Relaxed point defects in CdGa4Sb4Se (Imm2)

Each is one defect in a periodic cell, named by the atoms that it adds and removes. Nearby atoms may have rearranged, and its site needn't be the most stable one. Unless it was free, the lattice is the bulk crystal's, which may come from another functional.

One interstitial Sb atom (Cd5Ga20Sb21Se5, charge -1), loosely relaxed in r2SCAN:
51
Lattice="-8.6599 0 6.1554 2.165 10.8141 3.0777 -4.33 0 -12.3108" pbc="T T T"
Sb -5.685 0.037 -10.059
Ga -6.508 2.315 -9.155
Sb -8.697 2.242 -7.71
Sb -4.346 6.636 -7.73
Sb -4.325 2.306 -7.611
Ga -8.739 4.422 -6.259
Ga -4.291 4.49 -6.178
Cd -12.462 0.001 -6.076
Cd -8.512 0.017 -6.051
Cd -4.291 0.006 -6.014
Ga -4.274 8.582 -5.918
Sb -6.565 4.287 -4.777
Sb -2.161 4.222 -4.597
Sb -10.818 4.259 -4.613
Sb -6.534 8.588 -4.592
Se -6.443 0.031 -4.357
Sb -2.097 8.475 -4.445
Se -2.17 0.003 -4.313
Se -10.497 0.006 -4.223
Ga -6.594 6.374 -3.18
Ga -6.557 2.242 -3.129
Ga -10.851 6.449 -3.101
Ga -2.182 2.105 -2.954
Ga -10.816 2.168 -2.968
Ga -2.072 6.312 -3.001
Sb -4.396 6.512 -1.713
Sb -4.439 2.314 -1.603
Sb -8.692 6.561 -1.565
Sb -8.639 2.235 -1.504
Sb 0.057 6.555 -1.486
Cd -4.973 0.086 -0.084
Ga -4.346 4.449 -0.071
Ga -4.462 8.588 -0.132
Ga -8.694 4.404 -0.024
Ga 0.03 4.384 0.005
Ga -8.676 8.643 0.092
Ga -0.035 8.699 0.127
Sb -2.366 8.605 1.393
Sb -6.504 4.284 1.464
Sb -2.176 4.342 1.471
Sb -6.5 8.589 1.541
Se -6.65 0.003 1.908
Ga -6.524 6.42 3.023
Ga -2.162 6.506 2.975
Ga -6.53 2.226 3.115
Se -0.333 10.193 3.169
Cd -6.537 10.802 3.226
Sb -4.328 6.544 4.488
Sb -8.637 2.227 4.662
Ga -4.33 8.564 6.165
Sb -6.439 8.598 7.694

One interstitial Sb atom (Cd5Ga20Sb21Se5, charge -3), loosely relaxed in r2SCAN:
51
Lattice="-8.6599 0 6.1554 2.165 10.8141 3.0777 -4.33 0 -12.3108" pbc="T T T"
Se -6.601 0.02 -10.537
Ga -6.514 2.148 -9.162
Sb -4.337 6.595 -7.837
Sb -8.703 2.224 -7.711
Sb -4.307 2.447 -7.727
Cd -3.873 0.105 -6.327
Cd -8.27 0.026 -6.156
Ga -8.522 4.334 -6.153
Ga -4.386 4.514 -6.176
Ga -4.23 8.661 -6.201
Sb -2.127 4.267 -4.821
Sb -10.793 4.412 -4.791
Se -5.941 0.259 -4.696
Sb -6.382 8.576 -4.669
Sb -2.019 8.553 -4.699
Sb -6.45 4.268 -4.567
Se -2.007 0.001 -4.371
Se -11.824 0.393 -4.063
Ga -2.234 2.218 -3.157
Ga -2.198 6.394 -3.191
Ga -6.383 2.059 -3.122
Ga -10.895 2.421 -3.146
Ga -6.466 6.437 -3.113
Ga -10.784 6.473 -3.134
Sb -8.675 1.709 -1.781
Sb -8.628 6.333 -1.605
Sb -4.31 6.547 -1.593
Sb -4.299 2.175 -1.514
Sb -0.091 6.531 -1.538
Sb -7.116 10.152 -0.674
Ga -8.606 3.997 -0.306
Ga -4.659 8.897 -0.212
Cd -0.172 0.168 -0.092
Ga -4.326 4.394 -0.078
Ga -0.09 4.404 -0.019
Ga -0.053 8.679 0.048
Ga -8.342 8.094 0.317
Sb -6.535 4.134 1.428
Sb -2.356 8.632 1.367
Sb -2.212 4.233 1.528
Sb -6.233 7.92 1.869
Ga -2.198 6.496 2.926
Ga -6.497 2.093 3.048
Cd -6.415 10.363 3.152
Cd -2.203 10.706 3.191
Ga -6.507 5.914 3.416
Sb -8.716 2.365 4.465
Sb -4.234 6.458 4.654
Se -4.318 10.72 4.897
Ga -4.281 8.6 6.224
Sb -6.495 8.642 7.684

One interstitial Sb atom (Cd5Ga20Sb21Se5, charge +2, atomic moments summing to 0.6 μB), loosely relaxed in r2SCAN:
51
Lattice="-8.6599 0 6.1554 2.165 10.8141 3.0777 -4.33 0 -12.3108" pbc="T T T"
Ga -6.608 2.113 -9.387
Sb -4.358 2.333 -8.026
Sb -4.344 6.479 -7.877
Sb -8.66 2.222 -7.78
Se -4.349 10.8 -7.592
Ga -8.624 4.435 -6.364
Ga -4.318 4.357 -6.255
Ga -4.468 8.648 -6.343
Cd -12.952 0.026 -6.084
Sb -2.224 8.475 -4.966
Sb -6.507 4.202 -4.79
Sb -10.771 4.334 -4.832
Sb -2.158 4.317 -4.721
Sb -6.513 8.577 -4.722
Se -10.771 0.006 -4.48
Sb -1.047 10.8 -4.004
Se -1.681 0.061 -3.917
Ga -10.747 2.225 -3.272
Ga -6.46 6.373 -3.287
Ga -10.775 6.362 -3.159
Ga -2.179 6.492 -3.164
Cd -6.482 10.796 -3.098
Ga -6.57 2.224 -3.031
Ga -2.103 2.355 -2.932
Sb -8.589 6.478 -1.717
Sb -4.366 6.587 -1.687
Sb -0.003 6.62 -1.659
Sb -4.362 2.224 -1.588
Sb -8.725 2.255 -1.564
Cd -2.071 10.705 -1.435
Se -4.596 10.796 -1.136
Ga -4.359 4.426 -0.156
Ga -8.576 8.611 -0.171
Ga -8.65 4.415 -0.08
Ga 0.007 4.489 -0.094
Ga -4.424 8.565 0.068
Ga 0.074 8.552 0.142
Sb -6.489 4.231 1.413
Sb -2.193 4.261 1.359
Sb -6.563 8.55 1.541
Sb -2.189 8.592 1.489
Ga -2.201 6.372 2.928
Ga -6.49 2.143 3.043
Ga -6.524 6.357 2.971
Cd -6.471 10.812 3.15
Cd -2.218 10.809 3.161
Sb -4.341 6.593 4.452
Sb -8.58 2.305 4.647
Se -4.324 10.811 4.837
Ga -4.356 8.653 6.118
Sb -6.426 8.556 7.744

One interstitial Sb atom (Cd5Ga20Sb21Se5, charge -2, atomic moments summing to 0.5 μB), relaxed in r2SCAN:
51
Lattice="-8.6599 0 6.1554 2.165 10.8141 3.0777 -4.33 0 -12.3108" pbc="T T T"
Se -6.588 0.02 -10.538
Ga -6.493 2.167 -9.195
Sb -4.299 6.587 -7.833
Sb -8.671 2.213 -7.727
Sb -4.359 2.431 -7.649
Cd -3.994 0.063 -6.243
Ga -4.374 4.533 -6.152
Ga -4.232 8.657 -6.211
Ga -8.533 4.314 -6.148
Sb -2.125 4.256 -4.794
Sb -10.801 4.402 -4.789
Sb -6.388 8.536 -4.701
Sb -2.036 8.559 -4.706
Se -6.059 0.099 -4.554
Sb -6.448 4.236 -4.571
Se -11.845 0.439 -4.022
Ga -2.169 6.401 -3.204
Ga -10.77 6.47 -3.16
Ga -6.411 2.047 -3.089
Ga -2.219 2.205 -3.138
Ga -10.95 2.486 -3.063
Ga -6.475 6.416 -3.126
Cd -6.152 10.788 -3.124
Sb -8.709 1.8 -1.745
Sb -8.628 6.303 -1.621
Sb -4.302 6.523 -1.622
Sb -0.024 6.548 -1.608
Sb -4.298 2.173 -1.521
Se 0.113 10.811 -1.283
Sb -7.278 10.24 -0.73
Ga -8.615 4.029 -0.258
Cd -0.173 0.146 -0.083
Ga -4.314 4.38 -0.081
Ga -0.051 4.424 -0.079
Ga -4.519 8.743 -0.11
Ga -0.007 8.65 0.026
Ga -8.407 8.126 0.219
Sb -6.508 4.135 1.42
Sb -2.261 8.589 1.415
Sb -2.171 4.24 1.482
Sb -6.315 8.096 1.814
Ga -2.151 6.448 2.951
Ga -6.479 2.09 3.051
Cd -6.448 10.496 3.19
Cd -2.186 10.719 3.184
Ga -6.412 6.003 3.295
Sb -8.693 2.34 4.468
Sb -4.205 6.444 4.646
Se -4.307 10.728 4.875
Ga -4.28 8.6 6.197
Sb -6.47 8.643 7.677

Se in place of one Cd atom (Cd4Ga20Sb20Se6, charge +1, atomic moments summing to 0.6 μB), relaxed in r2SCAN:
50
Lattice="-8.6599 0 6.1554 2.165 10.8141 3.0777 -4.33 0 -12.3108" pbc="T T T"
Ga -6.52 2.106 -9.141
Sb -4.331 2.236 -7.693
Sb -4.377 6.624 -7.738
Sb -8.669 2.206 -7.623
Se -4.402 10.801 -7.294
Ga -4.362 4.421 -6.26
Ga -8.669 4.417 -6.201
Cd -4.386 0.006 -6.039
Ga -4.363 8.678 -6.044
Cd -8.711 0.015 -5.874
Sb -6.5 4.269 -4.677
Sb -2.196 4.259 -4.735
Sb -10.812 4.312 -4.633
Sb -2.167 8.585 -4.591
Sb -6.511 8.644 -4.523
Se -6.485 0.004 -4.328
Se -10.777 0.063 -4.219
Ga -2.265 2.109 -3.171
Ga -2.191 6.374 -3.159
Ga -6.526 6.401 -3.12
Ga -10.858 6.543 -3.096
Ga -10.776 2.178 -2.973
Ga -6.483 2.153 -3.039
Sb -0.022 6.416 -1.626
Sb -4.341 6.569 -1.614
Sb -8.673 6.651 -1.576
Sb -4.318 2.188 -1.542
Sb -8.61 2.262 -1.494
Se -0.032 10.767 -1.356
Ga -4.303 4.39 -0.098
Ga -8.652 4.453 -0.064
Ga -0.126 8.594 -0.088
Ga 0.007 4.255 -0.014
Ga -4.347 8.653 0.044
Cd -8.646 0.014 0.141
Ga -8.644 8.737 0.087
Sb -2.185 4.184 1.488
Sb -6.466 4.292 1.457
Sb -2.175 8.602 1.541
Sb -6.488 8.604 1.579
Se -6.448 0.006 1.732
Ga -6.359 2.132 3.023
Ga -6.484 6.408 3.04
Ga -2.149 6.383 2.971
Cd -2.044 10.795 3.249
Sb -8.655 2.186 4.363
Sb -4.294 6.551 4.537
Ga -4.196 8.69 6.112
Sb -6.509 8.604 7.429
Se -6.572 10.793 8.811

Se in place of one Ga atom (Cd5Ga19Sb20Se6, charge +1), relaxed in r2SCAN:
50
Lattice="-8.6599 0 6.1554 2.165 10.8141 3.0777 -4.33 0 -12.3108" pbc="T T T"
Cd -4.376 0.098 -12.122
Ga -6.493 2.357 -9.279
Sb -4.342 2.126 -7.774
Sb -4.347 6.256 -7.753
Sb -8.631 2.254 -7.735
Ga -8.699 4.41 -6.24
Se -4.329 8.411 -6.155
Cd -8.568 0.029 -6.073
Ga -4.319 4.167 -6.144
Sb -6.536 4.189 -4.709
Sb -2.13 4.168 -4.686
Sb -10.848 4.266 -4.686
Sb -2.108 8.441 -4.573
Sb -6.52 8.484 -4.578
Ga -10.819 6.442 -3.16
Ga -10.803 2.128 -3.077
Ga -6.472 6.292 -3.119
Ga -2.174 6.264 -3.093
Ga -6.511 2.14 -3.047
Ga -2.144 2.105 -3.035
Cd -2.221 10.768 -2.967
Sb -4.335 2.282 -1.587
Sb -8.659 6.538 -1.63
Sb -4.328 6.581 -1.592
Sb 0.014 6.587 -1.626
Sb -8.664 2.176 -1.544
Se -8.618 10.799 -1.351
Se -4.322 10.802 -1.274
Se -0.033 10.796 -1.305
Ga -8.646 4.367 -0.093
Ga -4.326 4.431 -0.074
Ga -0.005 4.422 -0.09
Ga -8.637 8.66 -0.046
Ga -0.005 8.672 0.03
Ga -4.318 8.672 0.059
Cd -4.308 0.16 0.173
Sb -6.489 4.243 1.444
Sb -2.153 4.431 1.451
Sb -6.514 8.619 1.538
Sb -2.146 8.74 1.579
Se -2.184 0.363 1.709
Se -6.488 0.003 1.81
Ga -6.52 6.407 2.962
Ga -2.205 6.552 3.015
Ga -6.479 2.167 3.099
Cd -6.489 10.801 3.266
Sb -4.374 6.568 4.529
Sb -8.629 2.237 4.6
Ga -4.367 8.649 6.154
Sb -6.503 8.668 7.74

Sb in place of one Cd atom (Cd4Ga20Sb21Se5, charge +3), relaxed in r2SCAN:
50
Lattice="-8.6599 0 6.1554 2.165 10.8141 3.0777 -4.33 0 -12.3108" pbc="T T T"
Ga -6.45 2.208 -9.2
Sb -2.151 10.808 -9.117
Sb -4.326 6.518 -7.758
Sb -8.616 2.204 -7.694
Sb -4.32 2.181 -7.678
Se -4.316 10.802 -7.476
Ga -8.641 4.418 -6.262
Ga -4.323 4.357 -6.199
Ga -4.292 8.585 -6.128
Cd -8.566 0.002 -6.011
Sb -10.805 4.281 -4.726
Sb -6.505 4.252 -4.71
Sb -2.143 4.257 -4.663
Sb -6.454 8.622 -4.617
Sb -2.163 8.596 -4.605
Se -10.829 0.021 -4.392
Se -6.478 0.003 -4.325
Ga -6.486 6.396 -3.176
Ga -2.274 2.104 -3.061
Ga -6.528 2.17 -3.068
Ga -10.823 6.38 -3.101
Ga -2.185 6.414 -3.116
Ga -10.85 2.248 -3.035
Cd -2.193 10.785 -2.911
Sb -8.677 2.188 -1.562
Sb -8.641 6.545 -1.634
Sb -4.354 6.577 -1.611
Sb 0.009 6.558 -1.618
Sb -4.388 2.246 -1.535
Se -0.018 10.808 -1.284
Ga -8.675 4.374 -0.081
Ga -4.353 4.424 -0.067
Ga -0.015 4.443 -0.015
Ga -8.687 8.598 0.031
Ga -4.35 8.657 0.032
Ga -0.1 8.684 0.017
Cd -4.372 0.004 0.073
Cd -8.687 0.003 0.154
Sb -6.529 4.263 1.473
Sb -2.199 4.264 1.463
Sb -6.511 8.641 1.518
Sb -2.199 8.578 1.562
Se -6.499 0.015 1.763
Ga -2.159 6.397 3.032
Ga -6.511 6.455 2.979
Ga -6.387 2.119 3.073
Sb -8.664 2.295 4.52
Sb -4.358 6.585 4.528
Ga -4.213 8.715 6.131
Sb -6.478 8.532 7.586

Cd in place of one Se atom (Cd6Ga20Sb20Se4, charge -2, atomic moments summing to 1 μB), relaxed in r2SCAN:
50
Lattice="-8.6599 0 6.1554 2.165 10.8141 3.0777 -4.33 0 -12.3108" pbc="T T T"
Cd -4.234 0.091 -12.062
Ga -6.433 2.187 -9.469
Sb -8.551 2.242 -7.773
Sb -4.394 2.144 -7.729
Sb -4.384 6.403 -7.714
Cd -4.362 10.731 -7.485
Ga -4.335 4.256 -6.207
Ga -8.7 4.371 -6.243
Ga -4.415 8.559 -6.24
Cd -8.6 0.012 -6.087
Sb -6.533 4.245 -4.702
Sb -10.831 4.257 -4.658
Sb -2.193 4.219 -4.627
Sb -6.507 8.542 -4.61
Sb -2.274 8.513 -4.639
Se -10.702 0.008 -4.329
Se -6.497 0.009 -4.34
Ga -10.892 6.417 -3.104
Ga -6.586 6.383 -3.137
Ga -2.164 6.388 -3.103
Ga -2.163 2.128 -2.992
Ga -10.835 2.156 -2.991
Ga -6.492 2.176 -3.041
Cd -2.206 10.731 -2.968
Sb -4.385 6.576 -1.652
Sb -8.716 6.548 -1.561
Sb 0.001 6.588 -1.57
Sb -8.653 2.224 -1.509
Sb -4.349 2.234 -1.51
Se -0.062 10.809 -1.259
Ga -4.337 4.451 -0.089
Ga -8.695 4.393 -0.016
Ga -0.012 4.437 -0.035
Ga -4.364 8.644 0.02
Ga -8.727 8.659 0.071
Ga -0.033 8.679 0.091
Cd -4.499 0.058 0.255
Sb -6.495 4.277 1.474
Sb -2.19 4.421 1.461
Sb -6.53 8.613 1.541
Sb -2.224 8.706 1.566
Se -6.644 0 1.897
Ga -6.516 6.435 3.023
Ga -2.192 6.51 3.031
Ga -6.46 2.196 3.149
Cd -6.557 10.811 3.25
Sb -8.633 2.248 4.643
Sb -4.361 6.571 4.567
Ga -4.391 8.623 6.268
Sb -6.541 8.651 7.783

Cd in place of one Se atom (Cd6Ga20Sb20Se4, charge -4), relaxed in r2SCAN:
50
Lattice="-8.6599 0 6.1554 2.165 10.8141 3.0777 -4.33 0 -12.3108" pbc="T T T"
Ga -6.563 2.108 -9.504
Sb -4.437 2.144 -7.797
Sb -8.621 2.273 -7.762
Sb -4.346 6.47 -7.719
Cd -4.323 10.74 -7.642
Ga -4.299 4.261 -6.273
Ga -8.729 4.407 -6.272
Ga -4.28 8.675 -6.249
Cd -8.566 0.014 -6.131
Sb -6.53 4.288 -4.794
Sb -6.438 8.564 -4.653
Sb -2.168 4.182 -4.649
Sb -10.832 4.271 -4.646
Sb -2.177 8.497 -4.612
Se -6.47 0.019 -4.363
Se -10.585 0.001 -4.309
Ga -6.578 6.403 -3.191
Ga -6.486 2.232 -3.12
Ga -2.106 6.348 -3.12
Ga -10.881 6.451 -3.12
Ga -2.164 2.104 -2.971
Ga -10.837 2.154 -3
Cd -2.181 10.764 -2.989
Cd -10.664 10.773 -2.742
Sb -4.359 6.551 -1.729
Sb -8.631 2.238 -1.55
Sb 0.042 6.536 -1.562
Sb -8.694 6.553 -1.579
Sb -4.387 2.198 -1.54
Se -0.038 10.799 -1.277
Ga -4.307 4.441 -0.152
Ga -8.667 4.391 -0.032
Ga 0.002 4.365 -0.048
Ga -4.263 8.609 -0.029
Ga -8.656 8.651 0.069
Ga 0.012 8.663 0.087
Cd -4.489 0.125 0.382
Sb -6.454 4.277 1.442
Sb -2.176 4.402 1.438
Sb -6.448 8.593 1.505
Sb -2.172 8.799 1.572
Ga -2.114 6.534 2.946
Ga -6.483 6.43 3.004
Ga -6.523 2.209 3.135
Cd -6.554 10.81 3.193
Sb -4.29 6.567 4.486
Sb -8.637 2.151 4.678
Se -4.549 10.812 4.97
Ga -4.306 8.588 6.198
Sb -6.442 8.646 7.706

Cd in place of one Se atom (Cd6Ga20Sb20Se4, charge -1, atomic moments summing to 0.5 μB), relaxed in r2SCAN:
50
Lattice="-8.6599 0 6.1554 2.165 10.8141 3.0777 -4.33 0 -12.3108" pbc="T T T"
Cd -4.403 0.273 -11.896
Ga -6.17 2.211 -9.554
Sb -8.436 2.156 -7.891
Sb -4.359 6.384 -7.757
Sb -4.294 2.157 -7.689
Cd -4.652 10.707 -7.361
Ga -8.633 4.314 -6.312
Ga -4.315 4.286 -6.191
Ga -4.402 8.487 -6.211
Cd -8.624 0.003 -6.097
Sb -10.786 4.241 -4.724
Sb -6.514 4.226 -4.709
Sb -2.17 4.235 -4.625
Sb -6.513 8.515 -4.602
Sb -2.265 8.522 -4.637
Se -10.762 0.016 -4.347
Se -6.523 0.001 -4.35
Se -2.247 0.001 -4.331
Ga -10.852 6.414 -3.144
Ga -6.577 6.351 -3.13
Ga -2.158 6.401 -3.091
Ga -2.145 2.135 -3.006
Ga -10.777 2.171 -3.01
Ga -6.471 2.161 -3.046
Cd -2.231 10.725 -2.955
Sb -8.705 6.536 -1.567
Sb -4.382 6.545 -1.642
Sb 0.017 6.638 -1.578
Sb -8.62 2.219 -1.51
Sb -4.327 2.224 -1.52
Ga -4.335 4.42 -0.07
Ga 0.007 4.489 -0.063
Ga -8.676 4.386 -0.018
Ga -4.391 8.635 -0.007
Ga -8.723 8.656 0.054
Ga -0.028 8.702 0.117
Cd -4.614 0.015 0.164
Sb -6.492 4.258 1.491
Sb -2.167 4.449 1.458
Sb -6.536 8.611 1.53
Sb -2.256 8.665 1.533
Ga -6.512 6.435 3.013
Ga -6.422 2.152 3.144
Ga -2.222 6.527 3.072
Cd -6.606 10.804 3.238
Sb -8.625 2.279 4.644
Sb -4.391 6.585 4.615
Se -4.529 10.798 4.964
Ga -4.436 8.669 6.34
Sb -6.593 8.742 7.903

Cd in place of one Se atom (Cd6Ga20Sb20Se4, charge -3, atomic moments summing to 0.5 μB), relaxed in r2SCAN:
50
Lattice="-8.6599 0 6.1554 2.165 10.8141 3.0777 -4.33 0 -12.3108" pbc="T T T"
Ga -6.502 2.2 -9.539
Sb -4.42 2.132 -7.797
Sb -8.574 2.259 -7.802
Sb -4.338 6.391 -7.757
Cd -4.365 10.752 -7.545
Ga -8.688 4.387 -6.286
Ga -4.23 8.577 -6.325
Ga -4.304 4.231 -6.249
Cd -8.544 0.011 -6.137
Sb -6.517 4.28 -4.76
Sb -10.812 4.243 -4.689
Sb -2.159 4.193 -4.655
Sb -6.396 8.588 -4.717
Sb -2.18 8.481 -4.63
Se -6.471 0.02 -4.362
Ga -6.541 6.439 -3.212
Ga -6.481 2.214 -3.096
Ga -2.131 6.349 -3.111
Ga -10.852 6.405 -3.146
Ga -10.83 2.147 -3.022
Ga -2.155 2.109 -2.99
Cd -2.195 10.742 -3
Cd -10.683 10.781 -2.725
Sb -4.363 6.556 -1.692
Sb -8.641 2.237 -1.551
Sb -8.67 6.555 -1.609
Sb 0.028 6.557 -1.57
Sb -4.367 2.192 -1.536
Se -8.431 10.801 -1.256
Se -0.059 10.797 -1.283
Ga -4.34 4.426 -0.138
Ga -0.002 4.395 -0.051
Ga -8.655 4.4 -0.045
Ga -4.259 8.633 -0.012
Ga -8.645 8.637 0.058
Ga -0.004 8.67 0.09
Cd -4.513 0.146 0.422
Sb -2.193 4.462 1.427
Sb -6.476 4.261 1.47
Sb -6.447 8.592 1.506
Sb -2.171 8.823 1.599
Se -6.759 0.007 1.892
Ga -6.489 6.432 3.009
Ga -2.148 6.568 2.976
Ga -6.517 2.185 3.162
Cd -6.593 10.809 3.181
Sb -4.315 6.582 4.524
Sb -8.655 2.164 4.701
Ga -4.322 8.63 6.221
Sb -6.471 8.633 7.74

Cd in place of one Sb atom (Cd6Ga20Sb19Se5, charge -1), relaxed in r2SCAN:
50
Lattice="-8.6599 0 6.1554 2.165 10.8141 3.0777 -4.33 0 -12.3108" pbc="T T T"
Cd -4.307 0.009 -12.16
Ga -6.43 1.943 -9.235
Cd -4.322 2.18 -7.872
Sb -8.656 2.241 -7.813
Sb -4.299 6.317 -7.737
Se -4.418 10.665 -7.595
Ga -8.641 4.417 -6.321
Ga -4.333 8.558 -6.221
Cd -8.585 0.046 -6.125
Ga -4.299 4.073 -6.087
Cd -4.4 0.163 -5.857
Sb -10.77 4.263 -4.768
Sb -6.534 4.299 -4.684
Sb -6.474 8.612 -4.685
Sb -2.168 8.871 -4.689
Sb -2.123 4.406 -4.634
Se -10.724 0.006 -4.489
Se -2.158 0.109 -4.353
Se -6.548 0.045 -4.298
Ga -10.844 6.384 -3.191
Ga -6.541 6.464 -3.164
Ga -2.155 6.639 -3.16
Ga -10.878 2.15 -3.098
Ga -6.506 2.248 -3.016
Ga -2.122 2.28 -3.014
Sb -4.346 6.622 -1.655
Sb -8.683 2.278 -1.588
Sb -4.317 2.265 -1.567
Sb -8.7 6.622 -1.616
Sb 0.004 6.634 -1.619
Ga -8.669 4.444 -0.098
Ga -4.289 4.452 -0.09
Ga -0.006 4.453 -0.06
Ga -4.348 8.647 0.045
Ga 0.019 8.717 0.017
Ga -8.643 8.757 -0.033
Cd -4.423 0.009 0.064
Cd -8.665 0.087 0.114
Sb -6.496 4.301 1.421
Sb -2.164 4.191 1.476
Sb -2.151 8.583 1.513
Sb -6.519 8.653 1.535
Se -6.528 0.034 1.784
Ga -6.51 6.446 2.98
Ga -2.119 6.368 2.99
Ga -6.522 2.208 3.091
Sb -4.313 6.595 4.479
Sb -8.644 2.25 4.642
Ga -4.334 8.662 6.148
Sb -6.488 8.621 7.685

Cd in place of one Ga atom (Cd6Ga19Sb20Se5, charge -1), relaxed in r2SCAN:
50
Lattice="-8.6599 0 6.1554 2.165 10.8141 3.0777 -4.33 0 -12.3108" pbc="T T T"
Cd -4.306 0.01 -12.182
Se -6.493 0.18 -10.639
Ga -6.483 2.205 -9.254
Sb -4.338 6.49 -7.829
Sb -8.632 2.187 -7.715
Sb -4.349 2.167 -7.698
Ga -8.656 4.38 -6.265
Ga -4.345 4.372 -6.274
Cd -4.321 8.703 -6.16
Sb -10.801 4.212 -4.707
Sb -2.188 4.24 -4.7
Sb -6.505 4.269 -4.71
Sb -6.576 8.606 -4.572
Sb -2.079 8.583 -4.561
Se -6.498 0 -4.372
Se -2.134 0.001 -4.331
Ga -10.841 6.359 -3.165
Ga -6.502 2.166 -3.09
Ga -6.551 6.421 -3.142
Ga -2.141 6.394 -3.143
Ga -10.834 2.146 -3.028
Ga -2.15 2.164 -3.047
Cd -6.538 10.792 -2.907
Cd -2.124 10.772 -2.9
Sb -4.346 2.222 -1.58
Sb -8.691 6.537 -1.587
Sb 0.012 6.542 -1.597
Sb -4.339 6.572 -1.648
Sb -8.649 2.197 -1.547
Se -8.677 10.808 -1.246
Ga -8.673 4.377 -0.063
Ga -4.341 4.411 -0.119
Ga 0.014 4.385 -0.063
Ga -4.311 8.65 0.014
Ga -0.012 8.644 0.039
Cd -4.351 0.034 0.137
Ga -8.635 8.634 0.063
Sb -6.486 4.258 1.45
Sb -2.186 4.286 1.425
Sb -6.455 8.597 1.53
Sb -2.169 8.625 1.54
Ga -6.489 6.411 3.01
Ga -2.165 6.407 2.979
Ga -6.464 2.163 3.087
Cd -6.479 10.797 3.233
Sb -4.323 6.566 4.539
Sb -8.627 2.221 4.59
Se -4.332 10.802 4.891
Ga -4.366 8.638 6.227
Sb -6.528 8.584 7.71

Sb in place of one Ga atom (Cd10Ga39Sb41Se10, charge +2), relaxed in r2SCAN:
100
Lattice="2.165 -10.8141 9.2331 8.6599 0 -12.3108 6.4949 10.8141 9.2331" pbc="T T T"
Cd 8.66 -0.09 -12.089
Sb 8.662 -2.2 -7.706
Sb 8.67 2.206 -7.667
Ga 8.589 -4.414 -6.279
Cd 4.335 -0.017 -6.001
Cd 8.659 -0.014 -5.985
Sb 10.825 -4.105 -4.82
Sb 10.832 4.25 -4.693
Se 6.493 0 -4.356
Se 10.828 0.004 -4.352
Ga 10.825 6.412 -3.159
Sb 10.827 -6.402 -3.143
Ga 6.479 -2.144 -3.053
Ga 6.515 2.156 -3.058
Ga 10.825 -2.098 -2.995
Ga 10.834 2.165 -3.043
Sb 12.984 6.556 -1.619
Sb 8.501 -6.575 -1.511
Sb 4.324 -2.215 -1.543
Sb 8.64 -2.197 -1.547
Sb 13.009 -2.198 -1.546
Sb 4.353 2.187 -1.535
Sb 8.667 2.204 -1.543
Sb 12.995 2.201 -1.543
Ga 4.326 -4.405 -0.082
Ga 8.671 4.401 -0.091
Ga 12.969 4.394 -0.089
Ga 8.662 -4.342 -0.035
Ga 12.99 -4.341 -0.033
Ga 12.977 8.637 0.034
Ga 8.676 -8.74 0.083
Cd 4.352 -0.021 0.162
Cd 8.667 0.012 0.161
Cd 12.986 0.011 0.159
Sb 15.144 4.247 1.433
Sb 6.484 -8.613 1.54
Sb 6.477 -4.251 1.471
Sb 10.824 -4.251 1.481
Sb 6.517 4.248 1.464
Sb 10.822 4.248 1.459
Sb 10.814 8.601 1.533
Se 2.181 -0.02 1.804
Se 6.503 -0.005 1.804
Se 10.827 -0.005 1.799
Se 15.161 0 1.799
Ga 6.51 -6.416 2.998
Ga 10.834 -6.406 3.022
Ga 6.5 6.415 2.994
Ga 10.806 6.409 2.99
Ga 2.17 -2.178 3.104
Ga 6.507 -2.15 3.107
Ga 10.821 -2.143 3.115
Ga 15.143 -2.149 3.111
Ga 6.513 2.148 3.102
Ga 10.815 2.152 3.092
Ga 15.089 2.162 3.067
Ga 2.169 2.079 3.162
Sb 4.326 -6.566 4.51
Sb 8.66 -6.563 4.539
Sb 8.655 6.558 4.538
Sb 12.968 6.579 4.53
Sb 4.331 -2.192 4.609
Sb 8.659 -2.207 4.614
Sb 12.986 -2.215 4.611
Sb 4.355 2.214 4.621
Sb 8.665 2.201 4.618
Sb 12.973 2.183 4.619
Ga 4.403 -4.409 6.03
Ga 12.924 4.402 6.017
Ga 4.404 -8.651 6.143
Ga 8.68 -4.4 6.068
Ga 4.333 4.407 6.088
Ga 8.646 4.398 6.072
Ga 8.663 8.651 6.182
Cd 4.34 0.004 6.321
Cd 8.665 -0.003 6.312
Cd 12.972 -0.025 6.317
Sb 2.168 -8.759 7.624
Sb 10.831 -4.254 7.612
Sb 6.515 -4.235 7.608
Sb 10.807 4.245 7.618
Sb 6.494 4.252 7.617
Sb 6.491 8.594 7.675
Se 6.5 0.003 7.955
Se 10.821 -0.006 7.96
Se 15.142 -0.024 7.96
Ga 6.567 -6.409 9.099
Ga 6.485 6.408 9.16
Ga 10.823 -2.16 9.254
Ga 6.512 -2.141 9.259
Ga 10.819 2.144 9.259
Ga 6.497 2.157 9.259
Sb 8.654 6.555 10.684
Sb 4.492 -6.572 10.799
Sb 8.664 -2.212 10.766
Sb 8.658 2.196 10.77
Ga 8.652 4.394 12.214
Cd 8.663 -0.009 12.459
Sb 6.513 -4.249 13.782
Se 10.823 -0.002 14.115
